Relaxed crystal structures

Mg7In5 (P4/mmm), relaxed in r2SCAN:
{"group": "P4/mmm", "cell": {"a": 4.541, "c": 13.136}, "sites": [["In", "1a", 0, 0, 0], ["Mg", "1c", 0.5, 0.5, 0], ["Mg", "4i", 0, 0.5, 0.1658], ["In", "2g", 0, 0, 0.3342], ["In", "2h", 0.5, 0.5, 0.3327], ["Mg", "2e", 0, 0.5, 0.5]]}

ScGa3 (Pm-3m), relaxed in LDA:
{"group": "Pm-3m", "cell": {"a": 3.995}, "sites": [["Sc", "1a", 0, 0, 0], ["Ga", "3c", 0, 0.5, 0.5]]}

Tc3Sb4 (C2/m), relaxed in r2SCAN:
{"group": "C2/m", "cell": {"a": 13.91, "b": 3.403, "c": 6.789, "beta": 112.95}, "sites": [["Tc", "2a", 0, 0, 0], ["Tc", "4i", 0.2527, 0, 0.3071], ["Sb", "4i", 0.1533, 0, 0.8616], ["Sb", "4i", 0.3995, 0, 0.6845]]}

Ti5S8 (C2/m), relaxed in r2SCAN:
{"group": "C2/m", "cell": {"a": 11.538, "b": 6.882, "c": 8.232, "beta": 133.81}, "sites": [["Ti", "2a", 0, 0, 0], ["Ti", "4h", 0, 0.2644, 0.5], ["Ti", "4i", 0.2559, 0, 0.0108], ["S", "4i", 0.0352, 0, 0.3304], ["S", "4i", 0.4587, 0, 0.6671], ["S", "8j", 0.2082, 0.2491, 0.1697]]}

Zr5Se8 (C2/m), relaxed in r2SCAN:
{"group": "C2/m", "cell": {"a": 12.77, "b": 7.576, "c": 9.103, "beta": 134.01}, "sites": [["Zr", "2a", 0, 0, 0], ["Zr", "4h", 0, 0.2626, 0.5], ["Zr", "4i", 0.2535, 0, 0.009], ["Se", "4i", 0.042, 0, 0.3361], ["Se", "4i", 0.4567, 0, 0.6677], ["Se", "8j", 0.2064, 0.2536, 0.1714]]}

Ti4As3 (I-43d), relaxed in PBEsol:
{"group": "I-43d", "cell": {"a": 7.592}, "sites": [["Ti", "16c", 0.0747, 0.0747, 0.0747], ["As", "12a", 0.375, 0, 0.25]]}
